Relaxed structures from a DFT study of interstitial N in AlN (P63mc)

They can include metastable forms, forms that only their symmetry keeps from distorting, and reference structures, such as a clean host or a free molecule. Many lattices were held, and may come from another functional. Learned potentials proposed many of the starting structures, and made any amorphous part.

A supercell with the defect (80 Al and 81 N atoms, charge -2, net moment 1 μB), relaxed in HSE06:
161
Lattice="-12.4285 0 0 6.2142 -5.3817 9.9579 -1.5536 13.4542 0" pbc="T T T"
Al -9.324 1.82 0.031
Al -6.233 1.813 0.029
Al -3.103 1.806 0.016
Al -7.786 4.499 0.015
Al -4.669 4.487 0.011
Al -6.234 7.164 0.027
Al -3.106 7.167 0.002
Al -7.773 9.857 0.011
Al -1.544 9.858 -0.001
Al -12.428 12.565 0.007
Al -9.335 12.566 0.031
N -10.923 4.393 1.713
N -9.27 7.259 1.716
N -10.87 -0.889 1.907
N -7.779 -0.887 1.923
N -4.664 -0.892 1.882
N -1.559 -0.902 1.874
N -9.325 1.834 1.923
N -6.227 1.803 1.921
N -3.106 1.803 1.913
N -0.005 1.784 1.896
N -7.782 4.493 1.906
N -4.665 4.482 1.91
N -1.558 4.486 1.894
N -6.247 7.154 1.919
N -3.105 7.167 1.9
N 0.026 7.16 1.892
N -10.88 9.867 1.898
N -7.769 9.871 1.907
N -4.664 9.86 1.876
N -1.546 9.856 1.901
Al -10.783 6.222 2.221
Al -10.862 0.915 2.493
Al -7.79 0.918 2.508
Al -4.666 0.899 2.476
Al -1.551 0.891 2.473
Al -6.236 3.604 2.503
Al -3.104 3.598 2.499
Al 0.012 3.592 2.461
Al -4.682 6.283 2.494
Al -1.54 6.281 2.494
Al -6.218 8.95 2.478
Al -9.323 8.954 2.468
Al -3.112 8.968 2.473
Al 0.006 8.953 2.499
Al -10.881 11.654 2.499
Al -7.767 11.661 2.476
Al -4.666 11.655 2.455
Al -1.556 11.662 2.464
Al -9.374 3.704 2.597
Al -7.888 6.268 2.591
N -9.953 5.735 3.708
N -9.326 -1.827 4.399
N -6.209 -1.825 4.382
N -3.103 -1.786 4.366
N -0.01 -1.779 4.368
N -7.744 0.845 4.402
N -4.651 0.892 4.382
N -1.538 0.914 4.375
N 1.561 0.871 4.395
N -6.186 3.574 4.397
N -3.079 3.603 4.397
N 0.047 3.617 4.36
N -4.631 6.281 4.39
N -1.587 6.304 4.389
N -9.333 8.912 4.368
N -6.196 8.973 4.383
N -3.113 8.98 4.384
N -0.046 9.003 4.396
N -9.244 3.444 4.483
N -7.619 6.283 4.479
Al -1.553 -0.879 4.95
Al -7.763 -0.937 4.967
Al -4.662 -0.907 4.955
Al 1.55 -0.913 4.977
Al -9.297 1.719 5.021
Al -6.213 1.784 4.969
Al -3.095 1.803 4.956
Al 0.031 1.823 4.959
Al -7.755 4.476 4.996
Al -4.649 4.492 4.972
Al -1.5 4.511 4.973
Al 1.644 4.561 4.969
Al -9.35 7.052 4.968
Al -6.154 7.19 5.016
Al -3.124 7.184 4.985
Al -7.78 9.816 4.956
Al 1.553 9.813 4.985
Al -4.663 9.877 4.965
Al -1.58 9.903 4.98
Al -0.182 7.286 5.14
N 1.32 6.409 5.3
N -1.556 -0.889 6.842
N -6.209 -3.599 6.857
N -3.107 -3.586 6.863
N 3.101 -3.6 6.892
N -0.028 -3.549 6.886
N -7.77 -0.917 6.865
N -4.66 -0.904 6.859
N 1.547 -0.906 6.882
N 3.123 1.738 6.919
N -6.21 1.783 6.872
N -3.101 1.799 6.859
N 0.006 1.787 6.858
N 1.584 4.387 6.944
N -7.745 4.469 6.909
N -4.656 4.49 6.871
N -1.532 4.5 6.875
N -9.231 7.192 6.945
N -6.176 7.188 6.916
N -3.133 7.183 6.89
N -0.164 7.279 7.058
Al 1.528 6.29 7.254
Al -6.222 -1.816 7.426
Al -3.094 -1.796 7.434
Al -4.655 0.895 7.435
Al -1.54 0.897 7.431
Al -3.093 3.606 7.428
Al -0.018 -1.772 7.477
Al 3.105 -1.802 7.465
Al -7.753 0.87 7.472
Al 1.55 0.892 7.479
Al -6.202 3.58 7.464
Al 0.021 3.578 7.474
Al 3.128 3.555 7.476
Al -7.739 6.275 7.478
Al -4.66 6.278 7.488
Al -1.608 6.279 7.536
Al -6.21 8.975 7.474
Al -3.115 8.976 7.48
Al -0.034 9.03 7.536
Al 3.118 8.951 7.473
N -6.243 -1.815 9.307
N -3.087 -1.8 9.314
N -4.655 0.892 9.331
N -1.539 0.885 9.312
N -3.107 3.62 9.309
N 1.54 6.28 9.313
N -4.656 -4.472 9.377
N -1.562 -4.478 9.384
N 4.654 -4.473 9.38
N 1.543 -4.44 9.424
N -0.013 -1.781 9.378
N 3.1 -1.785 9.369
N 1.545 0.896 9.381
N 4.671 0.887 9.371
N -6.2 3.579 9.366
N -0.017 3.572 9.38
N 3.127 3.572 9.386
N -7.749 6.269 9.391
N -4.661 6.28 9.386
N -1.588 6.27 9.421
Al -4.669 -0.942 9.847
Al -3.074 1.821 9.848
Al -6.207 1.788 9.941
Al 1.553 4.494 9.905
Al 0.003 7.176 9.91
Al 3.089 7.16 9.902
Al -6.218 -3.589 9.956
Al 4.664 -0.904 9.951
Al -4.654 4.482 9.955
